Relaxed point defects in Ga3AlO6 (P-1)

Each is one defect in a periodic cell, named by the atoms that it adds and removes. Nearby atoms may have rearranged, and its site needn't be the most stable one. Unless it was free, the lattice is the bulk crystal's, which may come from another functional.

One interstitial As atom (Al10AsGa30O60, charge -3), loosely relaxed in r2SCAN:
101
Lattice="4.5004 7.4543 5.6025 7.4972 -4.6652 5.5853 9.0047 -1.3901 -5.5928" pbc="T T T"
O 7.551 -0.845 -3.879
O 9.041 -2.481 -2.329
O 12.097 -2.476 -2.196
Ga 6.052 0.596 -1.689
Ga 8.979 0.636 -1.7
Ga 12.068 0.682 -1.677
O 10.542 -0.291 -1.506
O 4.524 -0.378 -1.422
O 7.523 -0.411 -1.262
O 13.55 -0.362 -1.349
Al 7.586 -2.268 -1.181
Ga 10.534 -2.189 -1.153
Ga 11.997 3.856 -1.093
Al 13.52 -2.209 -1.034
O 13.573 -4.025 -0.351
O 8.942 1.924 -0.378
O 11.949 2.034 -0.382
O 5.975 1.891 -0.339
O 9.102 -2.028 0.19
O 14.954 -2.055 0.328
O 5.978 -2.038 0.329
O 12.086 -2.013 0.281
O 13.618 4.051 0.318
O 10.078 3.781 0.54
Ga 12.068 -3.881 0.989
Al 15.008 -3.833 1.029
Al 4.516 2.139 0.968
Ga 13.454 2.199 1.024
Ga 7.513 2.115 1.064
Al 10.399 2.093 1.073
O 10.456 0.238 1.178
O 1.535 0.332 1.308
O 4.458 0.323 1.295
O 16.378 0.336 1.332
O 7.524 0.214 1.403
O 13.448 0.284 1.361
Ga 10.637 5.316 1.453
Ga 13.466 5.47 1.505
Ga 9.001 -0.856 1.627
Ga 2.991 -0.759 1.605
Ga 5.961 -0.655 1.6
Ga 11.948 -0.727 1.632
Ga 14.946 -0.731 1.658
O 7.865 -3.173 2.032
O 10.518 -3.529 2.068
O 16.483 -3.407 2.149
O 3.108 2.542 2.138
O 11.9 2.494 2.115
O 14.98 2.505 2.131
O 13.572 -3.448 2.173
O 5.941 2.451 2.151
O 8.986 2.322 2.254
O 10.599 4.885 3.346
O 7.384 4.991 3.34
O 11.991 -1.351 3.36
O 9.058 -1.286 3.425
O 5.94 -1.197 3.374
O 15.055 -1.219 3.425
O 17.914 -1.153 3.434
O 4.542 4.982 3.398
Ga 10.552 -4.005 3.844
Ga 7.692 -3.791 3.788
O 10.59 0.74 3.771
Ga 11.975 2.011 3.916
Ga 15.022 2.012 3.887
Ga 6.045 2.076 3.946
O 13.504 0.995 4.149
Ga 9.092 1.921 4.053
Ga 18.049 1.935 4.08
O 7.493 0.995 4.229
O 16.467 0.958 4.266
Ga 9.011 5.156 4.428
Ga 7.5 -0.851 4.532
Al 10.546 -0.932 4.488
Ga 13.499 -0.891 4.515
Al 16.47 -0.878 4.638
Al 5.998 5.293 4.56
O 12.373 3.471 4.986
O 8.573 3.436 5.053
O 10.574 -2.691 5.187
O 5.934 3.434 5.192
O 15.078 3.371 5.172
O 7.445 -2.691 5.269
O 19.038 0.792 5.302
O 12.026 -0.754 5.887
O 9.028 -0.69 5.884
O 14.959 -0.68 5.922
O 7.371 5.432 5.887
As 10.469 1.932 6.185
Al 13.581 3.588 6.43
Ga 9.023 -2.466 6.647
Al 7.423 3.593 6.552
O 16.592 1.696 6.949
O 13.586 1.767 6.862
Ga 8.903 0.698 7.235
Ga 12.088 0.677 7.166
Ga 15.062 0.721 7.158
Ga 10.446 3.943 7.182
O 8.636 4.08 7.838
O 10.644 2.986 8.825
O 13.523 2.484 9.801

One interstitial As atom (Al10AsGa30O60, charge -1), loosely relaxed in r2SCAN:
101
Lattice="4.5004 7.4543 5.6025 7.4972 -4.6652 5.5853 9.0047 -1.3901 -5.5928" pbc="T T T"
O 7.428 -1.033 -4.287
O 10.436 -1.024 -4.232
O 12.099 -2.412 -2.194
Ga 6.047 0.634 -1.704
Ga 9.013 0.721 -1.678
O 4.487 -0.307 -1.574
O 7.532 -0.363 -1.323
O 10.437 -0.375 -1.261
Ga 11.994 0.593 -1.318
Ga 10.492 -2.242 -1.086
O 13.58 -0.298 -1.103
Al 7.515 -2.203 -1.01
Al 13.509 -2.149 -0.998
Ga 12.04 3.915 -0.976
O 13.505 -3.986 -0.393
O 6.063 1.991 -0.423
O 9.094 2.067 -0.368
O 12.014 2.07 -0.114
O 6.091 -2.053 0.307
O 8.951 -2.079 0.342
O 12.031 -1.995 0.338
O 14.936 -2.033 0.338
O 10.47 4.043 0.362
O 13.554 4.114 0.399
Al 4.68 2.049 0.845
O 4.71 0.171 0.924
Ga 11.951 -3.866 1.038
Al 14.882 -3.856 0.967
Ga 7.596 2.2 1.045
Al 10.55 2.235 1.074
Ga 13.514 2.255 1.143
O 7.594 0.305 1.366
O 10.538 0.38 1.354
O 13.513 0.349 1.502
Ga 6.102 -0.733 1.611
Ga 9.087 -0.729 1.607
Ga 15.018 -0.694 1.631
Ga 3.093 -0.39 1.649
Ga 12.01 -0.682 1.668
Ga 10.469 5.361 1.681
Ga 13.446 5.437 1.682
O 10.391 -3.516 2.115
O 13.483 -3.497 2.131
O 6.024 2.537 2.1
O 7.544 -3.499 2.17
O 16.206 -3.527 2.153
O 3.575 1.7 2.18
O 9.111 2.578 2.182
O 15.081 2.59 2.204
O 11.949 2.625 2.263
As 2.64 3.33 2.508
O 9.064 -1.177 3.379
O 11.931 -1.171 3.418
O 5.92 -1.081 3.393
O 15.083 -1.108 3.424
O 17.912 -0.954 3.403
O 7.439 4.926 3.445
O 13.43 4.906 3.425
O 10.553 4.925 3.454
O 4.641 5.076 3.55
Ga 7.526 -3.998 3.923
Ga 10.497 -3.9 3.902
Ga 9.018 2.096 3.95
Ga 15.014 2.05 3.945
Ga 17.983 2.114 3.927
Ga 5.957 2.195 3.915
Ga 11.986 2.086 3.994
O 7.46 1.163 4.128
O 13.498 1.083 4.231
O 19.494 1.128 4.226
O 10.504 1.039 4.253
O 16.513 1.071 4.284
Ga 13.509 -0.803 4.514
Ga 7.48 -0.727 4.459
Al 10.483 -0.8 4.565
Al 16.501 -0.762 4.602
Ga 8.986 5.305 4.568
Al 6.059 5.346 4.671
O 7.388 -2.63 5.205
O 10.535 -2.597 5.223
O 14.957 3.39 5.242
O 8.951 3.424 5.262
O 12.056 3.431 5.256
O 6.042 3.502 5.266
O 8.91 -0.458 5.736
O 12.021 -0.705 5.897
O 15.066 -0.603 5.929
O 7.481 5.506 5.983
Ga 8.76 -2.431 6.569
Ga 10.503 3.593 6.643
Al 13.452 3.554 6.603
Al 7.485 3.666 6.6
O 10.53 1.732 6.936
O 13.415 1.707 6.933
O 16.461 1.694 6.941
O 7.449 1.806 6.887
Ga 8.966 0.819 7.141
Ga 11.935 0.564 7.303
Ga 14.93 0.724 7.255
O 8.942 3.942 7.747
O 13.544 2.508 9.896

One interstitial As atom (Al10AsGa30O60, charge +1), loosely relaxed in r2SCAN:
101
Lattice="4.5004 7.4543 5.6025 7.4972 -4.6652 5.5853 9.0047 -1.3901 -5.5928" pbc="T T T"
O 7.482 -1.023 -4.222
O 10.52 -1.055 -4.126
O 12.071 -2.577 -2.156
Ga 6.05 0.599 -1.708
Ga 9.011 0.719 -1.676
Ga 12.045 0.653 -1.588
O 4.509 -0.341 -1.415
O 10.509 -0.305 -1.385
O 7.555 -0.368 -1.333
O 13.511 -0.42 -1.316
Ga 10.508 -2.211 -1.054
Al 7.515 -2.196 -0.982
Al 13.508 -2.229 -1.009
Ga 11.931 3.998 -0.845
O 5.99 1.946 -0.413
O 9.052 2.061 -0.37
O 13.525 -4.01 -0.346
O 11.946 2.042 -0.303
O 14.971 -2.054 0.331
O 6.055 -2.012 0.335
O 12.031 -2.016 0.298
O 8.957 -2.051 0.358
O 10.425 4.036 0.4
O 13.557 4.089 0.511
Al 4.499 2.05 0.756
Ga 12.001 -3.868 1.035
Al 14.995 -3.867 0.985
Ga 7.547 2.184 0.985
Al 10.485 2.193 1.015
Ga 13.521 2.218 1.108
O 4.496 0.31 1.268
O 10.476 0.365 1.296
O 7.502 0.314 1.369
O 13.523 0.315 1.352
Ga 5.995 -0.688 1.647
Ga 9.012 -0.698 1.625
Ga 11.981 -0.657 1.552
Ga 15.026 -0.713 1.619
Ga 3.015 -0.697 1.689
Ga 10.504 5.38 1.699
Ga 13.482 5.449 1.755
O 10.433 -3.527 2.118
O 13.564 -3.518 2.143
O 16.447 -3.497 2.135
O 3.08 2.462 2.105
O 5.938 2.458 2.1
O 11.922 2.554 2.15
O 9.048 2.54 2.17
O 15.087 2.512 2.205
As 4.544 3.811 2.874
O 11.922 -1.216 3.272
O 5.932 -1.173 3.406
O 9.042 -1.148 3.4
O 15.087 -1.148 3.402
O 17.992 -1.117 3.448
O 7.365 4.946 3.455
O 10.571 4.9 3.461
O 13.442 4.888 3.479
O 4.575 5.394 3.728
Ga 7.52 -4.056 3.932
Ga 10.516 -3.979 3.868
Ga 9.014 2.056 3.942
Ga 11.975 2.132 3.907
Ga 17.945 2.142 3.936
Ga 14.998 2.048 3.969
Ga 5.966 2.056 4.037
O 10.52 1.034 4.244
O 7.487 1.072 4.196
O 13.459 1.071 4.184
O 16.504 1.044 4.282
O 19.44 1.174 4.306
Ga 13.481 -0.854 4.386
Ga 7.488 -0.826 4.516
Al 10.509 -0.833 4.461
Ga 8.995 5.231 4.538
Al 16.503 -0.78 4.576
Al 6.075 5.394 4.8
O 7.455 -2.674 5.238
O 10.529 -2.652 5.166
O 8.947 3.398 5.247
O 12.036 3.424 5.251
O 14.962 3.393 5.255
O 6.063 3.466 5.296
O 11.974 -0.748 5.649
O 9.069 -0.624 5.91
O 15.011 -0.622 5.915
O 7.497 5.416 6.003
Ga 8.964 -2.483 6.563
Al 7.504 3.563 6.624
Al 13.497 3.598 6.587
Ga 12.008 0.757 6.749
Ga 10.507 3.61 6.661
O 7.506 1.721 6.906
O 10.488 1.718 6.931
O 13.509 1.764 6.862
O 16.486 1.696 6.999
Ga 14.967 0.7 7.247
Ga 8.992 0.694 7.25
O 8.941 3.926 7.746
O 12.072 3.897 7.776
O 13.568 2.527 10.017

One interstitial As atom (Al10AsGa30O60, charge +3), loosely relaxed in r2SCAN:
101
Lattice="4.5004 7.4543 5.6025 7.4972 -4.6652 5.5853 9.0047 -1.3901 -5.5928" pbc="T T T"
O 7.51 -1.086 -4.342
O 10.537 -1.243 -4.164
O 12.138 -2.679 -2.124
Ga 9.011 0.653 -1.675
Ga 6.038 0.628 -1.642
Ga 12.021 0.544 -1.479
O 10.497 -0.395 -1.393
O 4.491 -0.315 -1.415
O 7.537 -0.373 -1.336
Ga 10.516 -2.269 -1.052
Al 7.532 -2.189 -1.047
Al 13.534 -2.157 -0.941
Ga 12.049 3.914 -0.906
O 6.002 1.979 -0.35
O 9.07 2.005 -0.369
O 11.957 2.002 -0.362
O 13.566 -3.935 -0.222
O 8.989 -2.062 0.328
O 15.038 -2.055 0.34
O 6.038 -1.964 0.281
O 12.061 -1.994 0.331
O 10.463 4.004 0.299
O 13.522 4.051 0.34
Al 4.586 2.099 0.902
Al 10.485 2.143 1.017
Al 15.002 -3.885 1.05
Ga 12.014 -3.844 1.113
Ga 7.528 2.162 1.077
Ga 13.515 2.163 1.061
O 10.513 0.317 1.327
O 4.479 0.325 1.354
O 7.529 0.276 1.412
O 13.566 0.275 1.357
Ga 5.996 -0.685 1.646
Ga 15.12 -0.711 1.62
Ga 10.516 5.352 1.626
Ga 3.062 -0.82 1.687
Ga 9.039 -0.75 1.654
Ga 12.027 -0.676 1.652
Ga 13.464 5.32 1.701
O 16.502 -3.633 2.107
O 7.581 -3.466 2.095
O 10.436 -3.505 2.133
O 5.922 2.522 2.127
O 11.94 2.515 2.127
O 15.061 2.591 2.127
O 13.59 -3.517 2.198
O 2.915 2.415 2.241
O 9.073 2.513 2.18
O 17.908 -1.195 3.328
O 5.892 -1.242 3.405
O 11.972 -1.199 3.407
O 15.119 -1.152 3.409
O 7.412 4.947 3.378
O 10.582 4.918 3.4
O 13.456 4.856 3.442
O 4.542 5.04 3.441
O 9.063 -1.156 3.472
Ga 10.474 -3.996 3.89
Ga 6.015 2.103 3.905
Ga 12.001 2.076 3.908
Ga 15.028 2.055 3.883
Ga 9.037 2.015 3.967
Ga 17.931 2.467 3.978
O 16.634 1.048 4.068
O 4.555 1.013 4.234
O 7.492 1.051 4.204
O 13.519 1.058 4.168
O 10.54 1 4.29
Ga 7.441 -0.835 4.473
Al 10.556 -0.839 4.522
Ga 13.538 -0.831 4.477
Ga 8.994 5.251 4.452
Al 16.464 -0.85 4.645
Al 6.009 5.302 4.559
O 7.397 -2.74 5.159
O 10.555 -2.693 5.246
O 8.948 3.425 5.195
O 12.059 3.441 5.182
O 15.002 3.351 5.239
O 6.004 3.456 5.18
O 11.951 -0.691 5.948
O 15.064 -0.622 5.903
O 7.461 5.41 5.894
O 9.065 -0.811 6.023
Ga 8.868 -2.808 6.386
Al 7.419 3.621 6.452
Ga 10.576 3.679 6.482
Al 13.521 3.595 6.556
O 16.517 1.695 6.893
O 7.505 1.819 6.857
O 13.509 1.769 6.861
O 10.486 1.867 6.927
Ga 14.987 0.729 7.198
Ga 12.017 0.804 7.199
As 9.98 -0.536 7.501
O 8.91 3.884 7.714
Ga 8.937 1.9 7.998
Ga 11.939 3.403 9.405
O 10.3 2.502 9.61
O 13.459 2.477 9.868

One interstitial As atom (Al10AsGa30O60, charge +5), loosely relaxed in r2SCAN:
101
Lattice="4.5004 7.4543 5.6025 7.4972 -4.6652 5.5853 9.0047 -1.3901 -5.5928" pbc="T T T"
O 7.562 -1.064 -4.302
O 8.988 -2.493 -2.203
O 12.062 -2.414 -2.034
Ga 12.001 0.665 -1.687
Ga 5.919 0.666 -1.614
Ga 8.927 0.738 -1.63
O 10.453 -0.261 -1.41
O 4.315 -0.314 -1.25
O 7.444 -0.319 -1.292
O 13.499 -0.326 -1.277
Al 7.536 -2.141 -1.028
Ga 10.468 -2.124 -0.984
Ga 12.01 3.837 -1.048
Al 13.524 -2.148 -0.944
O 13.541 -4.038 -0.363
O 5.858 2.031 -0.323
O 12.004 1.992 -0.347
O 9.013 2.05 -0.316
As 3 0.005 -0.001
O 14.946 -2.096 0.343
O 5.98 -2.009 0.349
O 10.493 4.02 0.325
O 13.647 4.04 0.333
O 8.961 -2.01 0.354
O 12.035 -1.985 0.391
Ga 12.034 -3.922 0.977
Al 14.966 -3.907 1.018
Al 10.499 2.232 0.985
Ga 13.492 2.195 1
Ga 7.495 2.235 1.057
Al 4.512 2.286 1.069
O 4.309 0.368 1.232
O 1.686 0.322 1.252
O 10.476 0.414 1.349
O 16.479 0.131 1.362
O 7.424 0.345 1.421
O 13.57 0.332 1.458
Ga 5.878 -0.634 1.619
Ga 8.964 -0.599 1.563
Ga 11.994 -0.569 1.591
Ga 10.578 5.333 1.638
Ga 13.587 5.405 1.622
Ga 14.967 -0.86 1.718
O 10.439 -3.636 2.026
O 3.041 2.613 2.145
O 9.053 2.619 2.141
O 11.98 2.614 2.102
O 13.515 -3.553 2.194
O 16.394 -3.494 2.16
O 5.92 2.538 2.18
O 15.229 2.57 2.174
Ga 10.479 -2.581 3.392
O 9.181 -1.162 3.408
O 11.77 -1.164 3.421
O 5.889 -1.111 3.392
O 4.582 4.926 3.423
O 10.609 4.9 3.433
O 15.022 -1.211 3.492
O 17.95 -1.215 3.453
O 7.46 4.851 3.456
Ga 5.983 2.036 3.937
Ga 8.967 2.163 3.879
Ga 12.035 2.264 3.877
Ga 7.619 -4.025 3.966
Ga 15.008 1.974 4.005
Ga 18.037 2.008 4.029
O 13.433 1.071 4.134
O 16.526 0.992 4.243
O 7.529 1.062 4.207
O 10.523 1.274 4.233
Ga 7.447 -0.824 4.523
Al 5.99 5.177 4.534
Ga 9.065 5.188 4.458
Ga 13.512 -0.79 4.595
Al 16.505 -0.827 4.609
Al 10.504 -0.379 4.706
O 10.52 -2.867 5.235
O 7.516 -2.649 5.234
O 14.966 3.391 5.203
O 12.057 3.502 5.25
O 6.104 3.397 5.266
O 8.909 3.397 5.302
O 9.09 -0.601 5.884
O 11.895 -0.6 5.922
O 15.001 -0.586 5.941
O 7.476 5.665 5.952
Al 7.496 3.175 6.483
Al 13.478 3.553 6.537
Ga 8.934 -2.392 6.727
Ga 10.55 3.62 6.662
O 13.503 1.731 6.868
O 10.468 1.734 6.981
O 16.551 1.668 7.001
Ga 9.031 0.631 7.308
Ga 15.002 0.743 7.28
Ga 12.015 0.761 7.251
O 12.109 3.906 7.794
O 8.814 3.959 7.777
Ga 7.513 5.376 7.794
O 10.571 2.452 9.765
O 13.688 2.429 9.955

One interstitial As atom (Al10AsGa30O60, charge -2, atomic moments summing to 0.7 μB), loosely relaxed in r2SCAN:
101
Lattice="4.5004 7.4543 5.6025 7.4972 -4.6652 5.5853 9.0047 -1.3901 -5.5928" pbc="T T T"
O 7.555 -0.823 -3.852
O 9.014 -2.514 -2.317
O 12.075 -2.5 -2.211
Ga 6.041 0.598 -1.71
Ga 8.966 0.656 -1.726
Ga 12.037 0.691 -1.693
O 10.515 -0.289 -1.483
O 4.512 -0.375 -1.446
O 13.514 -0.369 -1.374
O 7.519 -0.393 -1.269
Al 7.575 -2.249 -1.158
Ga 10.515 -2.195 -1.158
Al 13.507 -2.218 -1.059
Ga 11.992 3.858 -1.061
O 13.573 -4.034 -0.373
O 5.961 1.909 -0.368
O 8.948 1.929 -0.385
O 11.947 2.01 -0.369
O 9.081 -2.028 0.21
O 14.953 -2.058 0.3
O 6.01 -2.017 0.315
O 12.072 -2.012 0.262
O 13.646 4.022 0.344
O 10.141 3.803 0.493
Al 4.496 2.136 0.948
Ga 12.059 -3.878 0.98
Al 15.002 -3.83 1.009
Ga 7.488 2.128 1.02
Al 10.418 2.11 1.021
Ga 13.483 2.185 1.026
O 1.521 0.314 1.304
O 4.44 0.323 1.267
O 10.464 0.28 1.265
O 13.46 0.278 1.345
O 16.393 0.31 1.329
O 7.513 0.244 1.387
Ga 10.658 5.332 1.457
Ga 13.449 5.454 1.513
Ga 2.984 -0.772 1.594
Ga 8.999 -0.81 1.605
Ga 11.958 -0.727 1.598
Ga 14.944 -0.749 1.643
Ga 5.952 -0.625 1.59
O 10.512 -3.516 2.075
O 16.488 -3.385 2.122
O 7.837 -3.198 2.093
O 3.087 2.536 2.12
O 5.921 2.469 2.129
O 11.909 2.492 2.104
O 15.018 2.491 2.139
O 13.558 -3.418 2.159
O 8.984 2.37 2.192
O 5.928 -1.204 3.348
O 7.413 4.929 3.343
O 10.603 4.868 3.345
O 9.077 -1.174 3.404
O 11.939 -1.211 3.366
O 15.043 -1.207 3.418
O 4.572 4.906 3.447
O 17.915 -1.187 3.459
Ga 10.529 -4 3.844
Ga 7.623 -3.919 3.827
Ga 15.045 2.015 3.899
Ga 5.994 2.072 3.924
Ga 12.03 2.094 3.89
Ga 8.98 1.995 3.961
O 10.538 0.953 4.081
Ga 18.068 1.93 4.05
O 7.457 1.002 4.203
O 13.507 1.028 4.157
O 16.497 0.957 4.254
Ga 9.019 5.165 4.427
Ga 7.49 -0.866 4.49
Al 10.519 -0.878 4.521
Ga 13.487 -0.866 4.502
Al 16.469 -0.877 4.629
Al 6.023 5.25 4.577
O 8.689 3.408 5.098
O 12.317 3.479 5.052
O 7.424 -2.713 5.229
O 10.556 -2.673 5.168
O 5.985 3.404 5.206
O 15.062 3.375 5.184
O 19.132 0.826 5.326
O 12.025 -0.752 5.883
O 9.007 -0.706 5.861
O 14.975 -0.666 5.909
O 7.412 5.401 5.878
As 10.516 1.855 6.394
Al 13.578 3.589 6.465
Ga 9.016 -2.491 6.62
Al 7.45 3.562 6.556
O 16.613 1.699 6.946
O 13.612 1.753 6.889
Ga 10.484 3.987 7.149
Ga 12.176 0.594 7.228
Ga 15.097 0.713 7.169
Ga 8.845 0.596 7.258
O 8.7 4.086 7.818
O 10.617 2.801 8.746
O 13.529 2.436 9.799

One interstitial As atom (Al10AsGa30O60, atomic moments summing to 0.7 μB), loosely relaxed in r2SCAN:
101
Lattice="4.5004 7.4543 5.6025 7.4972 -4.6652 5.5853 9.0047 -1.3901 -5.5928" pbc="T T T"
O 7.468 -1.019 -4.215
O 10.481 -1.093 -4.146
O 12.074 -2.555 -2.158
Ga 6.064 0.598 -1.729
Ga 9.019 0.718 -1.676
Ga 12.056 0.715 -1.653
O 4.528 -0.354 -1.463
O 7.563 -0.377 -1.351
O 10.527 -0.282 -1.385
O 13.509 -0.379 -1.303
Ga 10.519 -2.187 -1.052
Al 7.519 -2.199 -0.973
Al 13.511 -2.189 -1.016
Ga 11.906 4.002 -0.824
O 5.985 1.943 -0.46
O 13.524 -3.991 -0.355
O 9.042 2.059 -0.368
O 11.922 2.046 -0.268
O 6.067 -2.017 0.336
O 12.036 -2.006 0.296
O 14.975 -2.046 0.33
O 8.969 -2.058 0.359
O 10.408 4.041 0.422
O 13.545 4.076 0.555
Al 4.51 2.028 0.79
Ga 12.003 -3.867 1.024
Al 15 -3.862 0.977
Ga 7.537 2.156 0.985
Al 10.483 2.188 1.027
Ga 13.519 2.214 1.11
O 4.493 0.242 1.18
O 7.537 0.267 1.325
O 10.478 0.361 1.303
O 13.536 0.321 1.374
Ga 11.993 -0.641 1.542
Ga 6.005 -0.673 1.643
Ga 9.033 -0.721 1.639
Ga 15.048 -0.697 1.611
Ga 3.002 -0.686 1.684
Ga 10.488 5.39 1.71
Ga 13.454 5.433 1.778
O 3.072 2.28 2.029
O 5.949 2.272 2.021
O 10.439 -3.519 2.11
O 13.566 -3.513 2.123
O 16.447 -3.5 2.133
O 9.045 2.525 2.176
O 11.918 2.549 2.172
O 15.093 2.505 2.214
As 4.457 3.944 2.899
O 11.917 -1.202 3.26
O 5.933 -1.152 3.404
O 9.038 -1.142 3.415
O 15.084 -1.135 3.397
O 17.963 -1.095 3.472
O 7.389 4.95 3.474
O 10.581 4.89 3.465
O 13.447 4.886 3.501
O 4.574 5.49 3.81
Ga 7.526 -4.078 3.942
Ga 10.54 -3.976 3.86
Ga 5.942 2.131 3.935
Ga 11.965 2.122 3.924
Ga 17.935 2.156 3.936
Ga 8.998 2.048 3.951
Ga 14.991 2.048 3.975
O 7.456 1.099 4.2
O 13.455 1.069 4.197
O 10.509 1.027 4.255
O 16.499 1.053 4.296
O 19.424 1.192 4.327
Ga 13.473 -0.866 4.38
Ga 7.485 -0.803 4.522
Al 10.515 -0.844 4.469
Ga 9.007 5.233 4.55
Al 16.482 -0.774 4.591
Al 6.09 5.39 4.813
O 10.549 -2.649 5.134
O 7.453 -2.673 5.234
O 8.953 3.398 5.251
O 12.043 3.422 5.26
O 14.971 3.401 5.252
O 6.063 3.471 5.308
O 11.982 -0.748 5.649
O 9.071 -0.63 5.92
O 15.012 -0.628 5.923
O 7.501 5.408 6.012
Ga 8.972 -2.511 6.557
Al 7.502 3.556 6.619
Al 13.502 3.595 6.589
Ga 12.01 0.748 6.741
Ga 10.51 3.616 6.671
O 7.537 1.719 6.919
O 10.494 1.737 6.924
O 13.512 1.77 6.865
O 16.468 1.694 6.993
Ga 9.024 0.68 7.267
Ga 14.951 0.682 7.263
O 8.94 3.932 7.749
O 12.079 3.897 7.788
O 13.596 2.538 10.025

One interstitial As atom (Al10AsGa30O60, charge +2, atomic moments summing to 0.7 μB), loosely relaxed in r2SCAN:
101
Lattice="4.5004 7.4543 5.6025 7.4972 -4.6652 5.5853 9.0047 -1.3901 -5.5928" pbc="T T T"
O 7.474 -1.053 -4.212
O 10.476 -1.131 -4.149
O 12.077 -2.569 -2.141
Ga 6.057 0.608 -1.676
Ga 9.003 0.706 -1.675
Ga 12.017 0.598 -1.641
O 4.542 -0.369 -1.394
O 10.48 -0.341 -1.376
O 7.552 -0.38 -1.316
O 13.527 -0.395 -1.316
Ga 10.512 -2.235 -1.05
Al 13.518 -2.223 -0.994
Al 7.525 -2.187 -0.946
Ga 11.947 3.988 -0.859
O 5.975 1.947 -0.351
O 11.949 2.015 -0.383
O 9.032 2.058 -0.374
O 13.536 -4.022 -0.322
O 14.981 -2.057 0.34
O 6.076 -2.034 0.349
O 12.043 -2.019 0.311
O 8.949 -2.048 0.371
O 10.419 4.034 0.373
O 13.543 4.067 0.441
Al 4.464 1.997 0.799
Al 10.46 2.175 0.946
Al 14.992 -3.882 1.006
Ga 7.527 2.216 1.017
Ga 13.538 2.176 1.01
Ga 12.021 -3.88 1.052
O 4.515 0.265 1.283
O 10.482 0.366 1.299
O 13.519 0.304 1.387
O 7.474 0.35 1.4
Ga 8.998 -0.67 1.625
Ga 11.978 -0.67 1.574
Ga 15.037 -0.716 1.626
Ga 3.004 -0.713 1.693
Ga 6.004 -0.72 1.67
Ga 10.495 5.35 1.714
Ga 13.455 5.373 1.753
O 11.924 2.591 2.009
O 10.467 -3.504 2.146
O 16.438 -3.504 2.143
O 3.022 2.254 2.069
O 7.585 -3.494 2.2
O 13.573 -3.511 2.172
O 9.062 2.522 2.181
O 15.048 2.48 2.205
O 5.808 2.636 2.179
As 4.31 4.003 2.625
O 11.929 -1.192 3.313
O 5.946 -1.18 3.431
O 9.057 -1.096 3.407
O 15.069 -1.12 3.421
O 17.995 -1.105 3.439
O 10.608 4.814 3.477
O 13.418 4.807 3.492
O 7.428 4.922 3.473
Ga 11.971 2.337 3.744
O 4.695 5.318 3.663
Ga 7.549 -4.046 3.942
Ga 10.549 -4.01 3.883
Ga 5.989 2.057 4.015
Ga 9.041 2.066 3.97
Ga 14.963 2.05 3.984
Ga 17.948 2.117 3.977
O 7.509 1.081 4.186
O 10.626 1.109 4.327
O 13.347 1.142 4.296
O 16.476 1.051 4.299
O 19.476 1.148 4.272
Ga 13.483 -0.875 4.415
Al 10.508 -0.864 4.485
Ga 7.498 -0.82 4.538
Ga 9.024 5.204 4.549
Al 16.502 -0.771 4.574
Al 6.124 5.366 4.772
O 10.56 -2.66 5.153
O 7.47 -2.679 5.251
O 8.951 3.389 5.286
O 12.045 3.355 5.303
O 14.967 3.39 5.282
O 6.039 3.452 5.259
O 11.985 -0.707 5.716
O 9.103 -0.631 5.913
O 14.994 -0.615 5.932
O 7.492 5.385 6.02
Ga 12.013 1.136 6.071
Ga 8.939 -2.535 6.576
Al 7.502 3.549 6.649
Al 13.532 3.622 6.65
Ga 10.484 3.631 6.75
O 7.521 1.711 6.913
O 13.491 1.785 6.942
O 10.537 1.744 6.985
O 16.486 1.683 7.027
Ga 9.038 0.707 7.241
Ga 14.941 0.712 7.274
O 8.919 3.933 7.794
O 13.585 2.505 9.992
